Relaxed structures: amorphous SiO2/HfO2 with an oxide layer of 50% Ho and 50% In

Each slab has the added oxide between SiO2 below and HfO2 above. Learned potentials melted, quenched and relaxed it. DFT then relaxed only its middle, for up to 12 steps.

A slab (Hf24Ho4In4O108Si24), relaxed in r2SCAN:
164
Lattice="10.5 0 0 0 10.5 0 0 0 29" pbc="T T F"
O 8.869 8.301 5.235
O 10.175 5.834 5.356
O 0.759 0.532 5.492
O 0.396 3.266 5.538
O 6.502 7.397 5.482
O 6.655 10.052 5.485
O 6.299 2.237 5.621
O 8.28 4 5.636
O 0.887 8.255 5.796
Si 10.03 7.358 5.923
Si 7.415 8.677 5.879
Si 9.808 4.388 6.03
O 5.803 4.938 6.034
Si 6.811 3.659 6.228
Si 0.844 1.93 6.343
Si 6.358 0.833 6.466
Si 0.954 9.727 6.478
Si 6.037 6.415 6.677
O 2.39 1.992 6.906
O 2.43 9.941 7.146
O 4.859 0.7 7.182
O 4.779 7.23 7.319
O 7.738 0.859 7.365
O 10.222 1.77 7.542
O 9.678 7.114 7.486
O 7.6 8.695 7.521
O 10.159 9.803 7.5
Si 3.263 0.778 7.616
O 9.866 4.404 7.645
O 6.827 3.411 7.824
O 7.197 6.24 7.836
Si 9.21 0.554 8.011
Si 8.287 7.394 8.254
O 2.878 5.903 8.386
O 4.265 3.652 8.643
Si 3.914 7.117 8.662
Si 0.005 3.732 9
Si 5.84 3.308 9.127
O 3.261 1.116 9.163
O 3.115 8.408 9.236
O 1.004 2.563 9.449
Si 3.573 4.922 9.501
O 9.046 0.617 9.581
O 8.584 7.7 9.787
O 6 1.844 9.855
O 4.617 6.231 9.869
O 1.338 10.327 10.069
Si 2 1.361 10.156
O 10.046 4.668 10.165
O 6.347 4.357 10.263
O 0.731 7.772 10.387
Si 2.028 8.849 10.404
O 2.602 4.442 10.65
Si 9.704 7.968 10.929
Si 9.104 0.424 11.175
Si 6.21 1.425 11.428
O 2.515 1.704 11.592
In 0.854 5.281 11.622
O 9.559 9.435 11.563
O 7.607 0.586 11.727
O 10.04 1.571 11.782
O 2.721 8.841 11.832
Si 6.257 4.376 11.908
O 5.223 0.291 11.981
O 9.415 6.874 12.101
O 6.415 2.793 12.273
O 4.887 4.966 12.494
O 6.8 7.767 12.527
O 7.516 5.187 12.553
O 2.163 6.05 12.861
Si 7.939 6.708 12.922
Ho 3.226 0.14 13.048
O 0.774 3.626 12.987
Si 0.096 2.18 13.187
Ho 4.002 6.938 13.298
Ho 3.083 3.873 13.427
In 6.368 9.636 13.477
O 1.214 1.158 13.816
O 4.258 2.004 13.761
O 4.493 8.982 13.97
O 9.422 2.203 14.322
O 8.297 6.904 14.499
O 8.254 9.609 14.541
O 3.649 5.428 14.924
O 6.48 0.934 15.142
Si 8.215 8.225 15.466
Hf 8.428 1.084 15.648
Hf 4.628 1.63 15.623
O 2.767 2.9 15.58
O 3.064 0.226 15.656
Hf 1.386 1.385 15.833
O 10.203 0.192 16.032
O 6.78 8.384 16.226
O 9.348 8.129 16.603
Ho 3.236 4.617 16.842
O 5.028 3.007 17.05
O 8.429 2.635 17.177
O 0.801 2.727 17.257
O 4.936 0.455 17.514
O 1.128 5.38 17.537
O 5.115 5.598 17.512
O 8.173 0.035 17.577
O 8.39 5.36 17.569
In 3.138 9.683 17.634
O 1.454 0.376 17.701
In 6.656 4.181 17.697
Hf 10.296 9.483 17.783
Hf 10.016 4.123 17.89
O 1.571 8.308 17.852
Hf 6.372 9.462 17.861
O 4.58 8.391 18.149
O 3.062 2.857 18.963
Hf 1.225 6.714 19.025
Hf 8.286 1.509 19.086
Hf 1.364 1.776 19.147
Hf 4.771 1.769 19.106
Hf 5.023 6.71 19.102
Hf 8.389 6.704 19.132
O 6.86 7.966 19.075
O 6.608 2.717 19.221
O 9.954 7.961 19.181
O 9.983 2.806 19.409
O 3.106 5.997 19.449
O 10.065 0.241 19.482
O 6.585 0.216 19.589
O 3.158 0.328 19.591
O 10.096 5.43 19.583
O 6.667 5.486 19.637
O 1.349 1.432 21.22
O 4.853 1.427 21.22
O 8.357 1.431 21.224
O 1.353 6.683 21.232
O 4.855 6.678 21.229
O 8.36 6.68 21.228
O 1.356 4.155 21.428
O 4.852 4.151 21.418
O 8.357 4.154 21.423
O 1.357 9.402 21.42
O 4.858 9.4 21.414
O 8.361 9.403 21.418
Hf 3.107 0.017 21.7
Hf 6.609 0.018 21.703
Hf 10.108 0.022 21.706
Hf 3.105 5.269 21.716
Hf 6.605 5.268 21.709
Hf 10.107 5.272 21.716
Hf 1.354 2.68 22.81
Hf 4.853 2.68 22.805
Hf 8.355 2.682 22.81
Hf 1.357 7.936 22.815
Hf 4.858 7.934 22.81
Hf 8.359 7.934 22.811
O 3.103 1.387 23.171
O 6.604 1.387 23.176
O 10.105 1.389 23.181
O 3.106 3.828 23.243
O 6.601 3.829 23.233
O 10.104 3.831 23.242
O 3.107 6.641 23.186
O 6.61 6.638 23.181
O 10.106 6.642 23.19
O 3.11 9.083 23.233
O 6.608 9.081 23.232
O 10.108 9.085 23.238

A slab (Hf24Ho4In4O108Si24), relaxed in r2SCAN:
164
Lattice="10.5 0 0 0 10.5 0 0 0 29" pbc="T T F"
O 4.819 0.511 5.252
O 2.461 5.691 5.416
O 5.513 8.206 5.404
O 1.726 8.403 5.519
O 7.354 10.024 5.52
O 10.147 10.12 5.492
O 2.208 0.648 5.58
O 3.628 3.132 5.606
O 5.112 5.533 5.593
O 7.657 6.452 5.558
O 10.402 6.494 5.786
Si 5.764 9.775 5.848
Si 3.611 1.467 5.929
Si 3.704 4.766 6.019
Si 6.106 6.777 5.996
Si 1.202 9.896 5.999
Si 1.471 6.856 6.054
Si 8.765 9.824 6.337
Si 8.962 6.721 6.528
O 8.879 8.307 6.933
O 8.666 0.412 7.527
O 3.866 1.414 7.529
O 5.441 9.821 7.455
O 3.632 4.993 7.639
O 6.324 6.992 7.602
O 1.096 9.805 7.603
O 8.414 3.063 7.674
O 1.766 6.825 7.663
O 8.94 5.704 7.808
Si 5.03 0.634 8.346
Si 7.987 1.631 8.323
O 6.371 1.542 8.396
Si 3.048 6.274 8.484
Si 8.961 4.293 8.604
O 4.09 7.516 8.682
O 0.04 3.918 8.965
Si 5.679 7.484 8.985
Si 0.8 10.164 9.136
O 0.862 1.28 9.205
O 9.877 9.492 9.537
O 8.864 1.822 9.722
O 6.252 8.832 9.71
Si 10.411 2.433 9.816
O 4.476 0.691 9.879
O 2.601 5.59 9.891
O 8.615 7.135 9.88
O 8.115 4.555 9.971
O 6.063 6.252 9.952
O 1.839 9.526 10.227
Si 7.577 6.017 10.468
Si 9.355 8.378 10.583
Si 6.672 9.292 11.237
Si 4.956 1.071 11.423
O 0.267 2.567 11.39
O 0.17 7.832 11.382
O 6.437 0.37 11.454
Si 2.897 5.83 11.461
O 2.958 7.5 11.462
Si 1.641 8.501 11.47
O 8.239 9.042 11.541
O 5.176 2.657 11.83
O 4.312 5.149 11.926
O 7.56 6.106 12.04
O 5.776 8.399 12.244
O 3.986 0.415 12.505
O 1.782 5.403 12.544
Si 4.984 3.942 12.82
Si 0.146 1.878 12.868
O 10.147 0.366 13.03
O 1.845 9.071 12.975
In 3.932 8.952 13.19
Ho 8.425 4.744 13.428
O 6.296 4.493 13.613
O 9.587 2.886 13.655
O 1.492 1.947 13.799
Ho 6.323 7.184 13.96
O 3.927 3.645 14.054
O 8.55 6.803 14.179
O 4.065 6.948 14.261
In 2.728 5.425 14.386
Ho 0.77 9.998 14.606
O 5.364 9.214 14.745
Ho 3.012 2.136 15.287
O 3.035 10.332 15.302
In 10.294 3.083 15.601
O 9.06 4.775 15.616
O 1.649 4.227 15.757
Si 4.55 10.018 15.854
O 0.533 1.103 16.11
Hf 8.938 6.77 16.062
O 7.081 7.67 16.09
O 0.031 8.278 16.07
O 5.17 1.005 16.163
O 4.609 9.259 17.328
O 2.556 2.5 17.614
O 10.325 6.234 17.712
O 2.424 6.471 17.711
O 7.595 2.863 17.807
O 5.094 3.036 17.805
O 10.396 2.975 17.788
O 5.162 6.24 17.798
O 7.279 9.929 17.832
Hf 6.246 1.287 17.907
In 1.212 4.636 17.88
O 7.744 6.155 17.87
Hf 1.027 7.952 17.859
Hf 6.267 7.984 17.918
O 1.931 9.812 17.878
Hf 1.063 1.175 18.049
Hf 6.27 4.599 18.282
O 9.934 8.311 19.09
O 4.742 0.91 19.209
O 9.909 0.899 19.183
Hf 3.683 2.813 19.306
Hf 8.953 2.873 19.326
Hf 3.7 6.347 19.312
Hf 3.518 9.715 19.267
Hf 9.032 6.278 19.391
Hf 8.575 9.854 19.383
O 4.762 8.117 19.517
O 2.342 4.492 19.659
O 4.837 4.6 19.711
O 10.022 4.582 19.679
O 7.459 8.043 19.731
O 2.258 1.11 19.8
O 7.443 1.138 19.8
O 7.532 4.542 19.842
O 2.204 8.029 19.76
O 3.382 2.81 21.43
O 8.635 2.811 21.448
O 3.378 6.309 21.43
O 8.63 6.314 21.447
O 3.384 9.824 21.431
O 8.639 9.82 21.448
O 0.853 2.811 21.634
O 6.109 2.813 21.64
O 0.85 6.31 21.631
O 6.104 6.315 21.634
O 0.856 9.812 21.636
O 6.11 9.816 21.639
Hf 1.97 1.063 21.916
Hf 7.224 1.064 21.933
Hf 1.966 4.561 21.914
Hf 7.22 4.563 21.93
Hf 1.965 8.062 21.913
Hf 7.219 8.064 21.931
Hf 4.629 2.812 23.021
Hf 9.887 2.808 23.031
Hf 4.628 6.312 23.018
Hf 9.884 6.309 23.03
Hf 4.632 9.816 23.019
Hf 9.889 9.811 23.031
O 3.339 1.067 23.392
O 8.593 1.063 23.41
O 0.532 4.56 23.449
O 3.335 4.564 23.387
O 5.775 4.566 23.448
O 8.589 4.562 23.404
O 0.532 8.057 23.446
O 3.336 8.065 23.382
O 5.774 8.063 23.45
O 8.59 8.063 23.404
O 0.536 1.06 23.451
O 5.779 1.063 23.453

A slab (Hf24Ho4In4O108Si24), relaxed in r2SCAN:
164
Lattice="10.5 0 0 0 10.5 0 0 0 29" pbc="T T F"
O 3.032 5.545 5.203
O 1.016 7.548 5.237
O 3.666 2.724 5.28
O 10.329 9.98 5.428
O 8.821 7.913 5.504
O 6.169 8.656 5.628
O 4.324 0.111 5.664
O 1.853 0.997 5.811
O 9.912 2.078 5.924
O 6.963 6.157 5.868
Si 2.386 6.914 5.885
O 3.54 8.05 5.865
Si 10.304 8.427 5.906
Si 3.625 4.202 5.969
Si 3.38 1.358 6.131
Si 0.332 0.782 6.247
Si 7.364 7.682 6.171
Si 4.714 9.126 6.209
O 5.187 4.408 6.337
O 7.902 3.769 6.356
O 10.488 4.592 6.648
Si 6.7 4.818 6.714
Si 9.413 3.357 6.792
O 2.556 3.998 7.193
O 1.871 6.428 7.368
O 10.494 8.426 7.536
Si 1.29 4.928 7.604
O 3.558 1.579 7.738
O 0.295 0.471 7.85
O 7.48 7.823 7.771
O 4.841 9.188 7.81
O 6.757 5.049 8.325
O 9.469 2.91 8.352
Si 10.331 9.633 8.626
O 8.713 9.926 8.887
O 4.723 3.605 8.952
Si 4.087 2.122 9.148
O 0.83 4.783 9.11
Si 7.683 8.624 9.133
Si 4.982 9.867 9.284
O 5.232 0.967 9.426
Si 6.146 4.23 9.581
O 6.358 9.191 9.826
Ho 8.95 1.696 9.903
O 0.499 9.171 9.995
O 7.193 3.095 10.119
O 3.749 9.502 10.247
O 2.968 2.126 10.292
O 8.371 7.716 10.279
Si 0.647 5.165 10.668
O 0.354 1.903 10.795
O 1.266 6.688 10.766
O 6.071 5.218 10.882
O 9.656 4.972 11.232
Si 0.883 8.163 11.245
Si 1.726 2.553 11.28
O 1.69 4.177 11.425
O 8.687 9.96 11.648
Si 8.648 8.329 11.761
Si 3.541 9.316 11.866
Ho 7.954 3.991 12.028
O 1.982 8.954 12.084
O 8.338 1.875 12.217
O 10.122 7.951 12.256
O 4.447 8.125 12.352
Ho 5.755 6.601 12.556
O 3.873 0.145 12.725
O 2.154 2.129 12.798
O 7.553 7.845 12.828
Si 8.785 0.488 12.918
O 6.345 4.677 13.525
Si 3.191 1.297 13.666
O 10.13 0.65 13.781
O 7.692 -0.001 14.082
O 4.5 2.093 14.269
O 8.495 3.732 14.385
O 4.752 6.392 14.705
Si 7.386 4.837 14.848
In 4.538 4.165 14.932
In 8.077 8.374 14.926
O 2.569 0.608 15.019
O 7.937 6.303 14.999
In 8.225 1.82 15.165
In 0.574 0.191 15.626
Si 4.738 7.554 15.818
O 6.088 8.573 15.795
Ho 4.859 0.429 15.917
O 3.444 8.521 15.899
O 9.829 8.886 15.893
O 2.914 3.797 15.988
O 6.38 4.261 15.992
O 6.657 1.599 16.422
O 9.773 1.728 16.447
O 4.831 7.07 17.419
O 4.44 1.83 17.566
O 1.242 9.839 17.588
O 8.157 7.145 17.696
O 1.149 7.3 17.744
O 1.341 1.958 17.792
Hf 6.318 3.158 17.814
O 8.247 4.015 17.803
O 1.076 4.506 17.789
O 4.756 9.718 17.843
O 8.083 9.694 17.79
Hf 2.878 3.277 17.88
O 4.705 4.365 17.895
Hf 2.833 8.433 17.914
Hf 10.115 3.113 17.968
Hf 9.877 8.345 17.953
Hf 6.504 8.366 18.117
O 6.535 1.621 19.207
Hf 8.202 5.635 19.23
Hf 8.176 0.418 19.349
Hf 1.252 0.578 19.276
Hf 4.637 0.613 19.313
O 9.809 1.63 19.32
Hf 4.697 5.744 19.308
Hf 1.177 5.839 19.273
O 3.039 6.953 19.327
O 6.411 6.88 19.489
O 9.88 6.854 19.459
O 2.971 1.679 19.636
O 2.878 9.637 19.647
O 6.473 4.346 19.701
O 2.894 4.446 19.707
O 9.932 4.354 19.744
O 9.973 9.59 19.66
O 6.46 9.594 19.782
O 1.183 0.249 21.39
O 8.193 0.246 21.393
O 4.69 0.251 21.384
O 1.179 5.497 21.39
O 4.689 5.496 21.386
O 8.185 5.496 21.39
O 1.183 2.972 21.578
O 4.686 2.975 21.579
O 8.184 2.968 21.579
O 1.188 8.225 21.581
O 4.691 8.226 21.57
O 8.194 8.221 21.581
Hf 2.934 4.093 21.871
Hf 6.437 4.093 21.873
Hf 9.933 4.091 21.871
Hf 2.941 9.344 21.868
Hf 6.444 9.344 21.868
Hf 9.94 9.345 21.879
Hf 1.186 1.508 22.971
Hf 4.688 1.509 22.968
Hf 8.186 1.508 22.974
Hf 1.184 6.758 22.97
Hf 4.687 6.761 22.963
Hf 8.187 6.756 22.971
O 2.942 0.22 23.335
O 6.438 0.22 23.337
O 2.935 5.472 23.336
O 6.438 5.471 23.342
O 9.935 5.467 23.342
O 9.941 0.219 23.351
O 2.935 2.661 23.398
O 6.435 2.662 23.403
O 9.934 2.66 23.399
O 2.941 7.911 23.393
O 6.435 7.912 23.393
O 9.937 7.909 23.406

A slab (Hf24Ho4In4O108Si24), relaxed in r2SCAN:
164
Lattice="10.5 0 0 0 10.5 0 0 0 29" pbc="T T F"
O 9.397 2.346 5.362
O 0.727 4.237 5.396
O 8.346 4.826 5.369
O 1.41 1.772 5.832
Si 9.644 3.925 5.764
O 10.32 10.194 5.853
O 3.377 3.662 6.04
O 6.551 6.678 5.976
Si 10.37 1.303 6.148
Si 1.814 3.294 6.242
O 2.364 9.515 6.357
Si 7.235 5.285 6.486
O 6.019 4.172 6.631
O 4.699 8.564 6.581
Si 0.819 9.331 6.808
O 4.219 6.012 6.901
Si 4.443 4.417 7.023
Si 5.361 7.169 6.968
O 0.429 7.787 7.136
O 9.6 4.135 7.351
Si 3.451 9.07 7.485
O 9.992 1.498 7.73
O 1.483 3.366 7.84
O 7.773 5.666 7.995
O 2.749 7.837 8.323
O 0.869 9.965 8.308
O 4.112 3.984 8.548
Si 0.24 4.218 8.47
Si 1.226 7.245 8.485
O 5.928 7.349 8.496
O 4.053 10.207 8.488
O 0.948 5.666 8.581
Si 10.428 0.563 8.983
Si 7.197 6.607 9.209
O 8.981 0.279 9.695
O 8.533 7.361 9.727
O 10.227 3.646 9.841
O 6.329 10.259 9.788
O 0.602 7.849 9.863
Si 4.765 9.824 9.944
O 0.895 1.259 10.094
Si 4.008 4.044 10.153
O 3.886 5.628 10.546
O 4.629 8.289 10.529
Si 7.646 0.201 10.626
O 6.435 6.222 10.62
O 2.702 3.221 10.704
O 5.425 3.417 10.691
Si 9.845 7.234 10.665
O 3.988 0.259 10.991
O 8.122 3.968 11.035
O 10.28 5.72 11.089
Si 4.924 6.776 11.078
Si 1.497 2.245 11.226
Si 9.726 4.181 11.366
O 7.24 1.577 11.481
Si 6.794 3.18 11.522
O 7.97 9.564 11.683
O 0.271 3.027 12.078
O 9.731 7.888 12.137
O 2.065 1.253 12.43
Si 3.495 0.345 12.527
O 4.93 6.717 12.694
O 6.548 3.602 13.071
O 9.274 4.936 13.113
Si 8.53 9.117 13.145
O 3.194 9.463 13.309
O 4.606 1.12 13.423
In 0.29 6.603 13.41
O 2.008 5.415 13.5
O 7.794 7.728 13.726
O 9.993 9.697 13.72
Ho 6.726 5.812 13.765
O 7.534 10.176 14.065
Ho 6.708 1.62 14.202
Ho 0.396 1.469 14.35
Ho 3.614 7.234 14.447
O 9.019 2.709 14.539
Si 9.224 4.292 14.653
O 1.808 2.986 14.83
O 1.383 7.769 14.754
Si 1.74 4.561 14.88
In 3.928 10.417 15.22
O 0.124 4.897 15.283
O 5.049 8.665 15.256
O 5.352 5.994 15.417
O 8.108 5.124 15.475
In 7.104 8.786 15.638
Hf 0.149 9.119 15.618
O 1.85 0.212 15.69
O 9.548 0.426 15.874
O 5.559 1.092 15.89
O 2.574 5.39 15.997
O 9.122 7.972 16.036
Hf 5.438 6.206 17.419
In 8.872 6.186 17.352
O 7.059 7.457 17.433
O 7.226 10.019 17.447
O 3.708 7.448 17.501
O 3.872 10.088 17.52
O 7.422 2.029 17.647
O 0.409 9.711 17.588
O 0.331 1.883 17.658
O 3.668 2.039 17.658
O 0.409 6.929 17.708
Hf 2.041 0.623 17.849
Hf 9.039 0.672 17.756
Hf 5.566 0.902 17.877
Hf 2.235 6.077 17.889
O 6.771 4.903 18.108
O 4.099 5.014 18.348
O 9.273 4.41 18.501
O 1.776 4.425 18.923
Hf 0.23 3.191 19.143
Hf 3.608 3.298 19.146
Hf 7.462 3.391 19.08
Hf 3.861 8.725 19.134
Hf 7.26 8.661 19.134
Hf 0.252 8.436 19.154
O 9.042 9.77 19.256
O 2.081 9.768 19.36
O 5.581 9.94 19.391
O 5.546 2.37 19.483
O 5.518 7.341 19.549
O 8.956 7.271 19.543
O 2.007 1.973 19.628
O 9.048 2.031 19.631
O 2.107 7.258 19.63
O 3.783 3.209 21.249
O 0.277 3.213 21.252
O 7.283 3.211 21.25
O 0.275 8.464 21.264
O 3.782 8.461 21.262
O 7.283 8.463 21.263
O 3.784 0.682 21.447
O 0.284 0.685 21.45
O 7.285 0.683 21.45
O 0.285 5.938 21.457
O 3.785 5.936 21.453
O 7.286 5.936 21.455
Hf 2.034 1.798 21.733
Hf 5.536 1.797 21.733
Hf 9.034 1.801 21.735
Hf 5.536 7.049 21.746
Hf 2.034 7.05 21.747
Hf 9.034 7.054 21.75
Hf 0.285 4.462 22.839
Hf 3.785 4.46 22.836
Hf 7.286 4.46 22.838
Hf 0.283 9.717 22.845
Hf 3.784 9.716 22.842
Hf 7.284 9.715 22.844
O 2.033 3.168 23.203
O 5.534 3.167 23.205
O 9.033 3.168 23.21
O 2.031 8.421 23.217
O 5.533 8.42 23.218
O 9.031 8.421 23.225
O 2.035 0.363 23.264
O 5.533 0.363 23.265
O 9.034 0.364 23.267
O 2.038 5.608 23.27
O 5.535 5.607 23.268
O 9.036 5.609 23.271

A slab (Hf24Ho4In4O108Si24), relaxed in r2SCAN:
164
Lattice="10.5 0 0 0 10.5 0 0 0 29" pbc="T T F"
O 9.19 0.723 5.134
O 6.332 1.3 5.113
O 3.861 0.31 5.277
O 1.359 10.039 5.36
O 3.289 8.157 5.54
O 3.444 5.372 5.693
Si 7.74 1.018 5.888
Si 2.856 9.693 5.923
Si 10.483 0.13 6.005
Si 4.929 1.329 5.967
O 4.402 2.863 6.047
Si 3.821 6.833 6.319
O 5.456 6.79 6.337
Si 3.469 4.04 6.642
O 7.414 4.981 6.606
O 1.947 3.514 6.692
O 8.003 7.577 6.702
O 7.447 10.14 6.669
O 9.841 3.925 6.84
O 0.426 1.409 6.875
O 7.867 2.301 6.874
O 9.927 9.384 6.878
Si 6.879 6.454 7.031
Si 0.567 2.962 7.267
Si 8.284 3.799 7.302
Si 8.409 9.022 7.307
O 5.157 0.792 7.501
O 3.045 9.826 7.553
O 3.082 6.84 7.798
O 3.98 4.497 8.148
O 5.314 8.679 8.321
Si 4.472 10.071 8.326
O 6.716 6.516 8.65
O 0.556 2.949 8.885
O 8.104 3.951 8.894
O 8.279 9.181 8.899
Si 3.473 5.807 8.995
O 9.62 0.868 9.313
Si 5.771 7.626 9.57
O 4.068 0.32 9.732
Si 7.313 4.95 9.875
O 4.493 6.684 9.876
Si 0.186 1.845 9.992
O 2.388 5.225 10.061
Si 8.839 10.14 10.067
O 1.553 1.017 10.411
O 5.957 4.389 10.444
Si 3.143 1.255 10.675
O 8.355 5.7 10.74
O 7.592 0.321 10.831
O 3.428 2.877 10.791
O 6.577 8.044 10.842
O 9.863 9.474 11.087
Si 2.709 4.274 11.339
O 10.112 2.301 11.469
O 3.369 0.685 12.168
O 1.437 3.893 12.228
In 7.856 6.991 12.224
Si 7.404 0.882 12.331
O 3.728 5.105 12.341
O 7.265 2.451 12.411
In 5.791 3.855 12.448
O 4.143 7.915 12.544
O 9.834 6.829 12.673
Ho 0.279 10.331 12.738
O 5.967 0.186 12.82
Si 0.187 3.058 12.839
Si 3.506 6.596 13.174
O 8.634 0.313 13.28
Si 4.556 0.909 13.252
O 6.574 5.516 13.324
O 1.912 6.815 13.345
O 9.7 4.05 13.639
O 4.703 2.445 13.739
O 0.634 1.826 13.825
Si 0.379 7.149 13.807
O 7.329 8.088 13.944
Ho 5.252 8.672 14.213
O 0.182 8.758 14.196
O 4.134 0.035 14.519
O 4.336 6.476 14.579
In 8.377 9.539 14.944
Si 9.627 4.861 15.076
O 0.141 6.14 15.09
Hf 6.28 5.899 15.277
O 8.204 5.427 15.567
O 6.557 10.203 15.941
Ho 4.161 1.674 16.046
Ho 0.716 1.694 16.156
O 10.069 3.749 16.188
O 2.407 0.306 16.307
O 5.996 7.648 16.27
O 2.542 3.058 16.367
O 5.682 4.364 16.4
O 9.535 10.4 16.395
Hf 6.025 9.226 17.534
O 4.489 0.164 17.755
Hf 2.62 9.704 17.934
O 4.439 2.657 18.139
O 4.151 8.211 18.073
O 0.902 8.254 18.055
O 7.912 8.564 18.137
O 0.851 0.257 18.177
O 0.752 2.74 18.18
O 7.773 3.186 18.231
Hf 2.579 3.843 18.219
In 9.693 4.182 18.215
Hf 9.765 9.514 18.175
Hf 5.919 4.132 18.32
O 1.281 5.327 18.587
O 4.051 5.161 18.827
O 6.446 5.918 19.05
O 9.345 5.927 19.207
O 6.413 0.415 19.3
O 9.354 0.453 19.541
Hf 4.569 1.286 19.604
Hf 0.772 6.948 19.577
Hf 4.433 6.978 19.594
O 2.773 0.282 19.693
Hf 0.844 1.513 19.73
Hf 7.852 1.778 19.706
Hf 7.851 7.203 19.662
O 2.535 2.854 20.071
O 9.667 8.25 20.128
O 6.031 2.884 20.166
O 9.652 2.914 20.189
O 2.595 7.744 20.151
O 6.04 8.168 20.159
O 0.852 1.689 21.787
O 4.348 1.689 21.788
O 7.851 1.689 21.788
O 0.852 6.94 21.791
O 4.349 6.939 21.792
O 7.848 6.941 21.792
O 0.849 4.21 21.98
O 4.35 4.211 21.984
O 7.85 4.211 21.982
O 0.849 9.46 21.982
O 4.352 9.463 21.981
O 7.848 9.461 21.985
Hf 2.599 3.093 22.272
Hf 6.099 3.094 22.273
Hf 9.599 3.093 22.272
Hf 2.6 8.343 22.275
Hf 6.098 8.342 22.278
Hf 9.599 8.343 22.276
Hf 0.85 0.428 23.368
Hf 4.351 0.428 23.37
Hf 7.85 0.426 23.371
Hf 0.85 5.676 23.37
Hf 4.349 5.677 23.373
Hf 7.85 5.677 23.371
O 2.598 1.717 23.745
O 6.1 1.711 23.74
O 9.599 1.713 23.741
O 2.599 6.967 23.748
O 6.096 6.962 23.747
O 9.6 6.964 23.745
O 2.597 4.526 23.799
O 6.1 4.522 23.802
O 9.6 4.524 23.799
O 2.601 9.777 23.798
O 6.099 9.771 23.806
O 9.6 9.773 23.803

A slab (Hf24Ho4In4O108Si24), relaxed in r2SCAN:
164
Lattice="10.5 0 0 0 10.5 0 0 0 29" pbc="T T F"
O 3.067 4.83 5.255
O 4.667 7.1 5.323
O 5.625 4.54 5.375
O 2.52 8.545 5.45
O 5.421 1.825 5.636
O 1.335 2.779 5.665
O 0.708 10.421 5.707
Si 4.436 5.567 5.769
O 0.04 7.7 5.785
O 4.965 9.688 5.768
O 9.241 5.176 5.895
O 7.597 3.036 6.134
Si 4.02 8.399 6.059
O 3.071 0.876 6.156
Si 5.995 3.208 6.24
Si 1.106 8.886 6.167
Si 1.522 1.25 6.27
Si 2.011 4.146 6.297
Si 4.64 0.647 6.401
Si 10.241 6.297 6.563
O 1.077 5.396 6.751
Si 8.636 4.002 6.865
O 4.352 5.691 7.39
O 9.753 3.099 7.606
O 2.792 3.655 7.65
O 3.855 8.33 7.689
O 1.115 1.322 7.815
O 5.402 3.393 7.764
O 1.316 8.785 7.794
O 5.012 0.699 7.986
O 7.817 4.798 8.021
O 9.558 6.74 7.982
Si 4.153 4.334 8.249
Si 10.461 2.067 8.623
Si 2.661 8.774 8.711
Si 8.626 5.834 8.951
O 3.059 10.164 9.414
Si 4.442 0.517 9.496
O 9.662 0.985 9.561
O 0.687 3.051 9.717
O 4.101 4.493 9.841
O 7.504 6.612 9.85
O 9.712 5.206 9.948
O 2.426 7.676 9.851
O 4.079 1.931 10.155
O 5.504 10.235 10.466
Si 3.923 3.323 10.988
Si 9.645 0.818 11.217
Si 0.921 3.042 11.313
O 7.313 4.355 11.265
Si 7.308 5.915 11.305
Si 2.193 7.408 11.409
Si 10.121 5.546 11.453
O 2.436 3.42 11.626
O 0.872 6.509 11.576
O 8.29 1.419 11.776
O 0.454 1.603 11.833
O 10.011 9.826 11.813
O 3.48 6.602 11.954
Si 5.78 9.881 12.036
O 10.49 4.138 12.147
O 8.784 6.282 12.088
O 4.947 3.427 12.18
O 6.242 6.668 12.272
O 1.901 8.764 12.261
Ho 6.903 2.768 12.548
O 7.207 9.364 12.47
O 4.71 8.768 12.572
O 5.464 0.846 12.798
Si 4.731 7.151 12.821
Si 0.557 9.335 12.969
Ho 8.157 7.845 13.588
O 10.274 8.121 13.758
Si 4.881 1.336 14.248
O 0.873 10.311 14.244
O 4.641 6.628 14.309
O 3.372 1.912 14.371
O 6 2.436 14.766
O 8.441 5.98 15
O 4.756 10.423 15.08
In 2.602 0.002 15.455
O 0.422 2.893 15.459
Ho 10.386 5.078 15.725
O 2.064 5.311 15.66
O 8.221 8.534 15.709
In 2.612 3.31 15.797
O 2.228 8.503 15.876
Ho 10.49 8.711 15.894
In 3.536 6.869 16.043
O 5.618 7.683 16.489
Hf 7.427 6.869 16.555
Hf 6.095 3.204 16.738
In 5.686 9.758 16.798
O 2.53 1.486 16.951
Hf 10.1 1.962 16.997
O 4.319 4.179 17.011
O 8.092 2.062 17.125
O 10.35 6.849 17.104
O 7.241 4.837 17.161
O 10.459 10.414 17.244
O 5.432 1.4 17.389
O 10.352 4.061 17.678
O 3.902 9.776 17.985
O 3.539 6.774 18.247
O 7.204 10 18.157
O 7.541 6.944 18.566
Hf 3.683 1.315 18.731
O 6.165 3.253 18.839
O 0.293 1.789 18.888
Hf 7.238 1.489 19.032
Hf 0.237 6.891 19.041
O 2.901 3.098 19.126
Hf 3.734 4.891 19.07
O 1.52 8.417 19.238
Hf 7.341 4.882 19.258
Hf 0.268 10.17 19.291
O 9.512 8.431 19.433
Hf 3.643 8.503 19.419
O 8.581 3.131 19.624
Hf 0.01 3.617 19.586
Hf 7.433 8.706 19.603
O 2.197 0.352 19.846
O 1.748 5.532 19.779
O 8.842 0.379 19.91
O 5.455 0.843 19.905
O 5.486 5.509 19.888
O 9.302 5.583 19.873
O 5.523 8.279 19.867
O 0.255 4.415 21.505
O 3.752 4.413 21.506
O 7.252 4.414 21.504
O 0.254 9.665 21.503
O 3.752 9.664 21.504
O 7.254 9.665 21.501
O 0.255 1.692 21.698
O 3.754 1.691 21.698
O 7.253 1.691 21.697
O 0.255 6.942 21.698
O 3.754 6.94 21.701
O 7.255 6.941 21.697
Hf 2.003 0.579 21.988
Hf 5.503 0.578 21.987
Hf 9.004 0.579 21.986
Hf 2.003 5.827 21.99
Hf 5.504 5.827 21.989
Hf 9.005 5.828 21.988
Hf 0.255 3.163 23.087
Hf 3.754 3.163 23.089
Hf 7.254 3.163 23.088
Hf 0.254 8.415 23.088
Hf 3.755 8.414 23.088
Hf 7.255 8.414 23.085
O 2.005 2.016 23.512
O 5.504 2.018 23.512
O 9.003 2.016 23.511
O 2.001 4.458 23.464
O 5.503 4.459 23.463
O 9.004 4.457 23.461
O 2.004 7.267 23.514
O 5.505 7.269 23.511
O 9.004 7.267 23.513
O 2.002 9.709 23.462
O 5.505 9.709 23.461
O 9.002 9.708 23.459
